Relaxed structures from a DFT study of these cases:
- an O vacancy near the interface of amorphous Al2O3 on amorphous InGaZn4O7
- an O vacancy with added H near the interface of amorphous Al2O3 on amorphous InGaZn4O7

They can include metastable forms and reference structures, such as a clean host or a free molecule. Learned potentials proposed many of the starting structures, and made any amorphous part.

A periodic cell (Al52Ga11HIn11O154Zn44, charge +3), relaxed in r2SCAN:
273
Lattice="11 0 0 0 11 0 0 0 25.5228" pbc="T T T"
Zn 3.255 4.528 0.105
O 8.598 7.671 0.132
Zn 0.638 1.317 0.352
Al 10.793 4.563 0.383
Ga 6.658 0.462 0.51
In 7.605 5.729 0.509
Zn 5.082 8.618 0.485
Zn 2.183 7.213 0.572
Zn 10.521 7.918 0.556
O 7.063 9.698 0.591
O 3.227 8.992 0.82
O 5.986 7.082 1.329
Zn 8.551 2.328 1.387
O 3.845 1.918 1.478
O 2.912 5.708 1.481
O 10.35 1.583 1.787
O 7.538 3.965 1.909
O 6.811 1.322 2.12
O 0.849 7.643 2.131
In 7.726 8.335 2.122
O 10.822 4.473 2.156
In 5.58 3.069 2.42
Zn 4.476 6.486 2.43
O 8.626 6.467 2.422
O 1.61 10.792 2.56
Zn 1.284 5.728 2.669
Zn 2.394 9.032 2.729
Zn 10.687 10.878 2.792
Ga 2.99 0.999 2.865
O 9.502 9.321 2.906
Zn 0.278 2.754 3.184
O 4.775 4.808 3.329
In 8.861 4.787 3.601
Zn 10.495 7.746 3.646
O 3.752 7.893 3.61
O 6.89 9.507 3.598
O 2.132 2.449 3.708
O 4.269 10.986 3.701
Zn 6.221 0.499 3.833
O 5.398 2.418 4.426
O 1.891 5.474 4.493
Zn 5.265 8.842 4.48
Ga 8.587 9.994 4.554
O 10.232 0.155 4.743
O 10.116 3.341 4.679
In 3.3 3.812 4.769
Zn 5.678 5.683 4.863
O 0.9 8.41 4.9
O 9.9 6.266 4.973
Zn 2.563 7.31 5.112
O 7.508 4.964 5.239
O 7.61 0.403 5.299
Zn 0.815 10.311 5.502
Zn 4.225 0.509 5.612
O 6.306 7.338 5.557
O 8.915 8.589 5.683
In 0.292 4.799 5.761
Zn 9.382 1.562 5.898
Ga 8.087 6.839 5.893
O 4.605 4.617 6.118
O 2.396 0.223 6.176
In 6.398 3.182 6.21
O 5.038 9.764 6.152
O 1.806 3.567 6.626
In 10.67 7.902 6.684
O 3.251 7.748 6.844
Zn 6.595 10.821 6.905
O 5.327 1.428 6.997
Zn 1.539 1.637 7.083
O 8.156 2.408 7.146
Zn 5.355 8.195 7.285
O 0.56 6.129 7.424
O 0.688 9.528 7.436
Zn 2.825 9.609 7.418
O 10.69 1.48 7.553
O 8.765 6.935 7.692
Zn 4.678 5.115 8.003
O 6.237 4.025 8.212
Zn 2.346 6.79 8.224
O 6.728 9.591 8.396
Zn 9.703 2.853 8.54
Ga 1.968 3.849 8.508
O 5.596 6.756 8.533
Zn 4.239 1.187 8.576
Zn 0.017 10.873 8.666
Zn 7.01 2.361 8.827
O 2.563 2.132 8.87
Zn 7.28 5.615 8.881
O 3.846 10.303 8.921
Zn 10.24 5.704 8.975
O 3.1 5.136 9.125
In 8.328 8.522 9.191
O 8.78 4.463 9.317
O 0.389 3.994 9.405
O 9.503 10.158 9.704
O 2.317 7.771 9.819
O 5.692 1.396 9.931
O 8.579 2.05 10.09
Zn 5.685 10.231 10.077
O 10.404 7.175 10.217
O 1.161 10.992 10.249
O 7.516 7.06 10.419
Zn 5.505 7.277 10.398
In 2.84 9.622 10.7
Ga 8.553 0.382 10.846
In 2.148 1.716 10.974
Ga 1.049 7.289 11.028
Ga 8.43 3.691 11.114
Zn 3.456 5.125 11.232
O 4.756 8.842 11.245
O 6.607 3.921 11.338
O 7.181 10.329 11.331
Ga 5.411 2.492 11.379
Zn 0.418 4.408 11.376
Zn 10.79 10.019 11.42
O 3.706 3.204 11.511
Zn 8.97 6.957 11.734
O 3.481 0.333 11.814
O 9.611 4.963 11.819
O 1.688 5.804 12.032
O 4.934 6.145 11.951
O 1.177 8.824 12.033
O 9.759 0.426 12.222
O 0.725 2.674 12.158
O 9.379 8.642 12.658
Zn 6.475 5.322 12.769
O 8.458 2.67 12.896
Zn 4.737 7.851 12.985
Zn 7.726 9.582 13.026
O 5.644 1.643 13.117
Ga 10.185 2.002 13.136
Al 4.124 0.565 13.413
O 8.008 6.237 13.626
Zn -0.001 8.595 13.681
Zn 9.69 5.314 13.777
O 3.008 7.573 13.872
Zn 4.309 3.303 14.027
Al 2.001 6.119 13.999
Ga 7.105 2.441 14.11
Zn 1.576 2.723 14.133
O 6.328 8.301 14.14
O 2.727 4.479 14.226
O 3.205 1.708 14.293
O 6.181 4.093 14.339
O 0.226 6.693 14.25
O 4.228 10.017 14.325
O 0.201 1.294 14.443
O 10.55 3.765 14.375
O 7.202 10.612 14.625
O 1.214 9.641 14.817
Al 2.846 8.969 14.922
Al 7.606 7.332 14.975
Al 5.764 9.751 15.26
Al 0.375 0.023 15.55
O 7.739 1.886 15.786
O 9.062 7.873 15.874
Al 8.111 0.182 15.984
O 4.392 5.764 15.99
O 1.863 6.088 16.007
O 9.722 10.48 16.009
Al 10.753 3.797 16.094
Al 2.973 4.487 16.115
Al 5.886 4.778 16.058
Al 0.207 6.752 16.082
O 4.585 3.287 16.175
O 1.497 3.29 16.265
O 6.971 6.353 16.308
O 5.307 0.176 16.581
O 10.092 5.448 16.582
O 3.196 8.524 16.589
O 6.29 8.877 16.726
O 7.338 4.138 17.023
Al 9.767 9.008 16.988
O 0.997 0.495 17.054
Al 4.826 1.808 17.105
O 0.366 8.241 17.12
O 9.836 2.849 17.201
Al 8.453 5.445 17.435
Al 3.489 6.569 17.356
Al 1.636 2.002 17.509
Al 7.934 2.536 17.524
O 7.701 10.97 17.735
Al 6.424 7.469 17.831
O 3.059 4.812 17.887
Al 1.966 8.801 17.853
O 3.297 1.571 17.99
Al 6.028 10.234 17.984
O 6.14 2.333 18.28
O 5.064 6.49 18.426
O 2.493 7.331 18.638
O 7.759 6.595 18.671
O 9.489 9.423 18.709
O 1.077 2.971 18.908
Al 10.171 3.069 19.015
O 9.157 4.575 19.018
O 2.241 10.135 18.991
O 8.785 1.873 19.076
O 5.982 8.803 19.114
Al 8.87 0.108 19.207
O 5.084 0.104 19.384
Al 3.346 0.448 19.367
Al 2.473 4.241 19.388
Al 5.635 2.998 19.802
O 3.86 3.15 20.032
O 1.135 5.396 19.989
Al 8.364 5.677 20.106
Al 5.195 5.918 20.067
Al 10.091 8.523 20.084
O 10.74 0.259 20.316
Al 2.069 7.034 20.328
O 0.8 8.476 20.271
O 6.394 4.576 20.455
O 9.514 6.954 20.538
O 3.556 5.655 20.602
Al 5.044 8.62 20.589
Al 1.263 10.214 20.571
O 7.739 10.807 20.579
Al 6.076 0.294 20.91
O 10.435 3.103 20.873
O 2.59 0.537 21.027
O 3.328 8.365 21.018
Al 0.563 4.387 21.249
O 5.868 7.11 21.222
O 5.619 1.964 21.27
Al 10.626 1.495 21.6
O 9.529 9.161 21.659
O 5.314 9.925 21.731
Al 3.908 2.734 21.812
O 2.179 3.759 21.89
O 8.358 5.49 22.019
O 1.86 6.65 22.171
Al 9.085 7.369 22.218
Al 8.428 10.449 22.234
Al 3.331 5.416 22.446
O 9.198 1.081 22.509
Al 6.545 4.546 22.485
O 0.986 10.132 22.52
O 4.754 4.171 22.578
Al 3.01 8.135 22.778
Al 2.215 0.496 22.863
O 0.84 1.773 22.905
O 10.92 4.643 22.947
O 6.851 0.23 23.018
O 7.732 3.313 23.035
O 7.651 7.92 23.02
Al 5.978 7.205 23.129
O 4.215 6.867 23.188
O 3.482 1.768 23.288
Al 9.116 4.463 23.288
O 10.482 7.492 23.319
Al 7.86 1.63 23.509
Al 1.345 3.416 23.541
Al 10.666 9.333 23.493
O 3.37 9.896 23.5
Al 5.222 10.306 23.49
Al 0.921 6.456 23.713
O 6.555 5.666 23.94
O 9.004 9.926 23.93
O 2.341 4.957 23.993
H 4.841 3.6 24.246
O 5.809 8.742 24.197
O 2.003 7.908 24.273
Al 7.761 8.851 24.592
O 5.106 0.345 25.011
Al 2.189 9.68 25.017
O 2.217 0.543 25.086
O 9.203 4.566 25.064
Al 3.821 1.563 25.181
O 7.909 1.564 25.235
O 4.618 3.279 25.151
O 0.363 9.562 25.189
O 0.807 3.226 25.258
O 0.414 6.137 25.426

A periodic cell (Al52Ga11HIn11O154Zn44, charge +3), relaxed in r2SCAN:
273
Lattice="11 0 0 0 11 0 0 0 25.5228" pbc="T T T"
Zn 3.18 4.638 0.034
Zn 0.492 1.345 0.11
O 8.496 7.67 0.213
Al 10.653 4.625 0.331
In 7.44 5.758 0.286
Zn 2.12 7.17 0.497
Zn 10.466 7.909 0.522
Zn 5.05 8.702 0.477
Ga 6.615 0.541 0.564
O 6.999 9.756 0.663
O 3.166 8.981 0.792
Zn 8.609 2.447 1.297
O 6.001 7.101 1.338
O 3.701 1.722 1.431
H 3.255 2.573 1.542
O 2.94 5.737 1.472
O 10.375 1.636 1.717
O 7.699 4.167 1.809
O 10.779 4.523 2.119
O 0.85 7.664 2.111
O 6.834 1.465 2.18
In 7.731 8.343 2.166
Zn 4.493 6.5 2.427
Zn 1.249 5.774 2.658
Zn 2.345 8.941 2.671
Zn 10.68 0.01 2.761
O 8.971 6.802 2.87
O 9.444 9.542 2.869
In 6.108 3.317 3.01
O 1.599 10.696 2.965
Ga 2.997 0.899 3.051
Zn 0.323 2.81 3.112
O 4.774 4.879 3.406
O 2.195 2.514 3.553
In 8.992 4.878 3.647
O 3.717 7.856 3.619
Zn 10.443 7.906 3.618
O 4.386 10.86 3.616
Zn 6.3 0.338 3.697
O 6.872 9.392 3.708
Zn 5.089 8.966 4.417
O 1.828 5.464 4.492
O 5.02 2.35 4.568
O 7.224 4.202 4.611
Ga 8.671 10.108 4.562
O 10.251 3.36 4.667
O 10.284 0.257 4.769
In 3.304 3.84 4.791
O 0.857 8.344 4.918
Zn 5.801 5.662 4.958
Zn 2.542 7.26 5.132
O 7.564 0.442 5.246
Zn 0.96 10.356 5.316
O 9.581 5.967 5.443
Zn 4.391 0.641 5.578
O 9.148 8.716 5.653
O 6.53 7.167 5.782
Zn 9.523 1.694 5.894
In 0.299 4.817 5.881
O 2.528 0.349 6
Ga 8.293 7.14 6.145
O 4.655 4.632 6.162
O 5.02 9.751 6.164
In 6.394 3.102 6.281
O 1.879 3.603 6.642
O 3.327 7.729 6.82
In 10.855 8.063 6.848
Zn 6.66 10.758 6.886
Zn 1.636 1.645 7.039
O 5.469 1.371 7.113
O 8.244 2.433 7.15
Zn 5.443 8.151 7.3
Zn 3.033 9.679 7.284
O 0.93 9.71 7.375
O 0.676 6.21 7.479
O 10.801 1.578 7.562
O 9.038 7.285 7.879
Zn 4.718 5.099 8.031
O 6.269 3.983 8.261
Zn 2.469 6.822 8.264
O 6.76 9.536 8.366
Zn 9.771 2.93 8.544
Ga 2.012 3.863 8.531
Zn 4.294 1.211 8.636
O 5.626 6.731 8.606
Zn 0.151 10.96 8.653
Zn 7.086 2.313 8.829
O 2.622 2.149 8.887
O 3.91 10.319 8.912
Zn 10.269 5.821 8.998
Zn 7.223 5.563 9.088
O 3.152 5.135 9.168
O 8.83 4.538 9.318
O 0.423 4.042 9.4
In 8.338 8.64 9.423
O 9.639 10.238 9.671
O 2.394 7.775 9.87
O 5.778 1.374 9.979
O 8.651 2.088 10.087
Zn 5.72 10.244 10.058
O 1.229 0.034 10.279
O 10.48 7.189 10.34
Zn 5.52 7.311 10.445
O 7.538 7.049 10.507
In 2.89 9.652 10.686
Ga 8.654 0.412 10.819
In 2.205 1.749 11.013
Ga 8.48 3.704 11.13
Ga 1.133 7.31 11.098
O 7.366 10.17 11.168
O 6.651 3.96 11.303
Zn 3.496 5.137 11.251
O 4.81 8.891 11.274
Ga 5.474 2.507 11.394
Zn 0.46 4.432 11.372
O 3.773 3.22 11.545
Zn 10.872 10.066 11.452
O 3.554 0.354 11.797
O 9.656 4.95 11.847
Zn 9.03 6.947 11.796
O 4.959 6.161 11.979
O 1.741 5.799 12.062
O 1.252 8.869 12.069
O 9.784 0.441 12.245
O 0.755 2.696 12.168
O 9.431 8.661 12.675
Zn 6.508 5.337 12.772
O 8.466 2.662 12.876
Zn 4.755 7.864 13.008
Zn 7.781 9.599 13.014
O 5.702 1.621 13.104
Ga 10.209 2.031 13.16
Al 4.174 0.554 13.407
O 8.04 6.232 13.633
Zn 0.043 8.597 13.699
Zn 9.711 5.293 13.806
O 3.027 7.556 13.882
Zn 4.324 3.308 14.004
Al 2.024 6.099 14.023
Ga 7.131 2.442 14.115
O 6.365 8.308 14.127
Zn 1.608 2.687 14.156
O 2.729 4.45 14.232
O 0.239 6.675 14.241
O 3.25 1.693 14.278
O 6.195 4.088 14.322
O 4.255 9.999 14.318
O 0.247 1.255 14.416
O 10.515 3.711 14.397
O 7.222 10.63 14.591
Al 2.876 8.952 14.931
O 1.248 9.63 14.851
Al 7.615 7.321 14.981
Al 5.8 9.75 15.247
Al 0.374 0.004 15.554
O 7.775 1.89 15.774
O 9.075 7.832 15.874
Al 8.127 0.184 15.971
O 4.388 5.734 15.983
O 1.858 6.057 16.003
O 9.718 10.441 15.973
O 4.593 3.268 16.15
Al 10.746 3.767 16.114
Al 2.983 4.451 16.117
Al 5.894 4.765 16.05
Al 0.196 6.727 16.072
O 1.492 3.269 16.26
O 6.945 6.343 16.29
O 5.331 0.165 16.555
O 10.092 5.42 16.581
O 3.219 8.469 16.588
O 6.356 8.889 16.708
O 7.348 4.125 17.017
Al 9.755 8.987 16.984
O 0.918 0.51 17.072
Al 4.821 1.79 17.083
O 0.352 8.215 17.093
O 9.837 2.837 17.235
Al 3.492 6.534 17.351
Al 1.611 1.99 17.513
Al 7.937 2.515 17.538
Al 8.464 5.42 17.453
O 7.724 0.015 17.729
Al 6.421 7.469 17.815
Al 1.948 8.722 17.816
O 3.279 1.538 17.943
O 3.078 4.763 17.889
Al 6.06 10.244 17.971
O 6.125 2.329 18.248
O 5.043 6.516 18.419
O 7.75 6.59 18.645
O 2.439 7.254 18.608
O 9.453 9.406 18.698
O 1.072 2.939 18.917
O 2.205 10.078 18.893
O 9.143 4.57 19.047
O 8.768 1.893 19.113
Al 10.168 3.068 19.065
O 5.982 8.812 19.092
Al 8.907 0.126 19.235
O 5.064 0.101 19.349
Al 3.313 0.384 19.295
Al 2.47 4.195 19.388
Al 5.625 3.036 19.753
O 1.138 5.306 20.023
O 3.844 3.102 20.051
Al 8.271 5.651 20.109
Al 5.16 5.951 20.067
Al 10.009 8.485 20.083
O 0.727 8.435 20.197
O 10.676 0.242 20.299
Al 2.025 6.993 20.301
O 6.378 4.622 20.381
Al 1.195 10.162 20.463
O 3.534 5.64 20.597
O 9.421 6.932 20.561
Al 5.015 8.658 20.562
O 7.733 10.824 20.576
Al 6.071 0.325 20.864
O 2.486 0.435 20.902
O 10.476 3.056 20.931
O 3.297 8.372 20.96
O 5.721 2.016 21.205
O 5.833 7.153 21.216
Al 0.609 4.335 21.343
Al 10.689 1.449 21.654
O 9.446 9.148 21.659
O 5.295 9.967 21.697
Al 4.022 2.679 21.84
O 2.237 3.727 22.012
O 8.214 5.495 22.026
O 1.805 6.698 22.107
Al 8.997 7.358 22.231
Al 8.386 10.473 22.24
Al 3.295 5.4 22.443
Al 6.501 4.547 22.516
O 0.915 10.078 22.462
O 9.233 1.072 22.563
O 4.744 4.17 22.558
Al 2.253 0.345 22.715
Al 2.93 8.112 22.722
O 0.981 1.71 22.919
O 10.84 4.828 22.873
O 6.821 0.282 23.017
O 3.798 1.295 23.039
O 7.718 3.323 23.035
Al 5.894 7.267 23.115
O 7.595 7.877 23.103
Al 9.115 4.477 23.209
O 4.155 6.884 23.166
O 10.392 7.501 23.325
Al 5.118 10.45 23.431
Al 7.854 1.649 23.507
Al 10.59 9.314 23.466
O 3.303 9.822 23.465
Al 0.821 6.419 23.643
Al 1.604 3.331 23.728
O 8.929 9.923 23.94
O 2.2 5.154 23.978
O 6.402 5.689 23.955
O 1.909 7.899 24.231
O 5.755 8.837 24.182
Al 7.672 8.888 24.626
O 3.087 2.983 24.775
O 2.089 0.419 25.039
O 9.091 4.684 24.98
Al 2.092 9.598 24.958
O 5.062 0.357 25.09
Al 3.615 1.365 25.061
O 0.443 3.233 25.117
O 7.857 1.612 25.247
O 0.266 9.538 25.177
O 0.326 6.179 25.427

A periodic cell (Al52Ga11HIn11O154Zn44, charge +3), relaxed in r2SCAN:
273
Lattice="11 0 0 0 11 0 0 0 25.5228" pbc="T T T"
O 8.56 7.755 0.135
Zn 3.043 4.463 0.225
Zn 0.551 1.324 0.311
Al 10.721 4.598 0.377
Zn 5.059 8.672 0.398
Ga 6.657 0.515 0.536
In 7.586 5.805 0.499
Zn 2.166 7.18 0.528
Zn 10.497 7.96 0.514
O 7.015 9.745 0.601
O 3.2 8.964 0.816
O 5.963 7.13 1.283
Zn 8.573 2.337 1.427
O 2.911 5.723 1.521
O 3.998 2.023 1.651
O 10.355 1.588 1.828
O 7.563 3.988 1.934
O 0.848 7.683 2.123
In 7.723 8.386 2.114
O 6.874 1.342 2.17
O 10.801 4.498 2.158
Zn 4.503 6.517 2.424
O 8.587 6.499 2.408
In 5.693 3.115 2.597
Zn 1.247 5.777 2.679
Zn 2.412 9.021 2.72
O 1.665 10.8 2.767
Zn 10.725 10.9 2.824
O 9.515 9.356 2.923
Ga 3.033 1.035 3.004
Zn 0.286 2.788 3.193
O 4.805 4.862 3.383
In 8.876 4.835 3.602
O 3.782 7.906 3.624
O 6.919 9.503 3.641
O 4.348 0.003 3.74
O 2.145 2.509 3.736
Zn 10.519 7.791 3.651
Zn 6.285 0.471 3.845
O 5.395 2.427 4.538
O 1.88 5.511 4.496
Zn 5.263 8.881 4.51
Ga 8.632 10.01 4.583
O 10.131 3.379 4.69
O 10.268 0.176 4.774
In 3.297 3.881 4.809
Zn 5.689 5.747 4.919
O 0.924 8.429 4.91
O 9.902 6.304 4.96
Zn 2.584 7.33 5.119
O 7.519 4.99 5.249
O 7.642 0.411 5.327
Zn 0.902 10.347 5.464
O 6.35 7.385 5.601
Zn 4.32 0.595 5.653
O 8.955 8.627 5.734
In 0.29 4.836 5.774
Zn 9.417 1.582 5.913
Ga 8.13 6.873 5.917
O 2.468 0.29 6.15
O 4.619 4.661 6.156
O 5.037 9.795 6.192
In 6.439 3.235 6.253
O 1.82 3.603 6.631
In 10.719 7.962 6.71
O 3.292 7.753 6.844
Zn 6.638 10.818 6.932
O 5.418 1.448 7.081
Zn 1.563 1.66 7.074
O 8.2 2.447 7.152
Zn 5.405 8.207 7.31
O 0.581 6.166 7.424
O 0.776 9.576 7.422
Zn 2.917 9.643 7.375
O 10.725 1.502 7.56
O 8.803 6.945 7.714
Zn 4.692 5.123 8.045
Zn 2.379 6.813 8.225
O 6.25 4.029 8.254
O 6.755 9.572 8.404
Zn 9.723 2.871 8.541
Ga 1.981 3.864 8.514
Zn 4.256 1.199 8.605
O 5.615 6.76 8.555
Zn 0.063 10.889 8.66
Zn 7.015 2.337 8.822
O 2.583 2.148 8.877
Zn 7.293 5.622 8.91
O 3.876 10.312 8.934
Zn 10.244 5.725 8.966
O 3.105 5.149 9.145
In 8.358 8.523 9.229
O 8.795 4.473 9.326
O 0.395 4.01 9.394
O 9.544 10.164 9.685
O 2.329 7.775 9.826
O 5.713 1.38 9.959
O 8.59 2.045 10.074
Zn 5.7 10.225 10.08
O 10.412 7.183 10.225
O 1.185 -0.001 10.255
O 7.531 7.056 10.441
Zn 5.523 7.283 10.415
In 2.856 9.622 10.699
Ga 8.577 0.377 10.826
In 2.167 1.717 10.983
Ga 1.06 7.288 11.03
Ga 8.437 3.683 11.105
Zn 3.464 5.12 11.239
O 6.615 3.917 11.336
O 4.769 8.846 11.259
O 7.229 10.282 11.295
Ga 5.427 2.485 11.39
Zn 0.422 4.402 11.363
Zn 10.815 10.026 11.42
O 3.723 3.198 11.531
O 3.488 0.325 11.828
O 9.619 4.95 11.818
Zn 8.986 6.943 11.751
O 1.692 5.793 12.02
O 4.943 6.138 11.95
O 1.191 8.824 12.037
O 9.767 0.42 12.213
O 0.736 2.674 12.158
O 9.395 8.632 12.662
Zn 6.481 5.313 12.764
O 8.459 2.647 12.867
Zn 4.745 7.837 12.989
Zn 7.752 9.579 13.017
O 5.651 1.627 13.123
Ga 10.191 1.995 13.134
Al 4.134 0.536 13.426
O 8.012 6.216 13.623
Zn 0.017 8.577 13.675
Zn 9.678 5.268 13.771
O 3.007 7.535 13.854
Zn 4.317 3.281 14.006
Al 1.989 6.087 13.979
Ga 7.119 2.433 14.095
Zn 1.593 2.68 14.123
O 6.339 8.28 14.145
O 2.731 4.449 14.195
O 0.206 6.658 14.207
O 3.224 1.674 14.322
O 6.198 4.081 14.331
O 4.237 9.979 14.333
O 0.229 1.24 14.404
O 10.507 3.704 14.376
O 7.21 10.607 14.603
O 1.236 9.594 14.843
Al 2.866 8.913 14.923
Al 7.613 7.303 14.975
Al 5.79 9.728 15.251
Al 0.373 10.983 15.532
O 7.771 1.883 15.758
O 9.092 7.808 15.86
Al 8.128 0.177 15.959
Al 5.894 4.754 16.049
O 4.396 5.741 15.976
O 1.827 6.038 15.959
Al 0.166 6.712 16.035
O 9.716 10.424 15.964
O 4.589 3.276 16.143
Al 10.734 3.757 16.092
Al 2.963 4.475 16.077
O 1.486 3.268 16.228
O 6.966 6.335 16.312
O 5.323 0.151 16.556
O 10.081 5.402 16.574
O 3.217 8.414 16.58
O 6.372 8.88 16.722
O 0.922 0.49 17.049
O 7.351 4.118 17.033
Al 9.764 8.971 16.971
Al 4.823 1.788 17.055
O 0.35 8.177 17.097
O 9.84 2.819 17.227
Al 8.462 5.42 17.447
Al 3.53 6.528 17.36
Al 1.611 1.976 17.456
Al 7.945 2.498 17.521
O 7.728 0.031 17.723
Al 6.436 7.463 17.833
Al 1.947 8.666 17.81
O 3.279 1.545 17.916
O 3.062 4.777 17.856
Al 6.069 10.241 17.969
O 6.123 2.335 18.224
O 5.08 6.469 18.433
O 2.49 7.235 18.64
O 7.774 6.588 18.672
O 9.456 9.405 18.68
O 2.222 10.043 18.85
O 1.076 2.933 18.863
O 8.765 1.905 19.117
Al 10.182 3.053 19.06
O 9.182 4.57 19.055
O 5.959 8.805 19.096
Al 8.918 0.135 19.221
Al 3.322 0.351 19.221
O 5.072 0.108 19.326
Al 2.421 4.157 19.308
Al 5.643 3.083 19.708
O 3.855 3.177 20.003
O 1.2 5.285 20.067
Al 8.379 5.685 20.115
Al 5.189 5.999 20.11
Al 10.037 8.511 20.069
O 0.755 8.432 20.174
O 10.681 0.243 20.254
Al 2.063 7.003 20.336
Al 1.201 10.167 20.41
O 6.353 4.638 20.495
O 9.498 6.954 20.573
Al 5.019 8.697 20.593
O 7.737 10.827 20.554
O 3.601 5.683 20.708
Al 6.084 0.36 20.844
O 2.46 0.479 20.801
O 10.564 3.026 20.925
O 3.297 8.402 21.013
O 5.737 2.058 21.131
O 5.851 7.206 21.242
Al 0.653 4.317 21.389
O 9.472 9.173 21.638
Al 10.753 1.418 21.655
Al 3.999 2.601 21.713
O 5.278 10.031 21.688
O 2.305 3.712 22.045
O 8.299 5.51 22.026
O 1.812 6.703 22.154
Al 9.044 7.402 22.238
Al 8.399 10.5 22.215
O 0.926 10.121 22.388
O 9.279 1.085 22.539
Al 6.644 4.606 22.483
Al 3.238 5.471 22.487
Al 2.325 0.338 22.617
O 4.795 4.054 22.694
O 3.887 1.222 22.835
Al 2.945 8.149 22.782
O 1.067 1.681 22.95
O 10.873 4.82 22.913
O 6.841 0.352 22.983
O 7.786 3.341 23.04
Al 5.919 7.288 23.139
O 7.617 7.911 23.07
O 4.17 6.893 23.207
Al 9.153 4.511 23.284
O 10.435 7.54 23.335
Al 5.074 10.613 23.4
Al 7.921 1.664 23.519
Al 10.627 9.367 23.452
O 3.256 9.889 23.506
H 4.614 3.758 23.619
Al 0.839 6.427 23.699
Al 1.72 3.262 23.762
O 6.474 5.695 23.934
O 8.953 9.965 23.903
O 2.247 5.12 24.035
O 5.747 8.911 24.116
O 1.922 7.927 24.275
Al 7.692 8.924 24.578
O 3.334 2.961 24.688
Al 2.134 9.676 25.04
O 5.075 0.455 25.088
O 9.14 4.64 25.061
O 0.308 9.638 25.149
O 0.646 3.229 25.231
O 7.912 1.61 25.254
O 2.216 0.489 25.372
Al 3.691 1.453 25.513
O 0.343 6.177 25.455
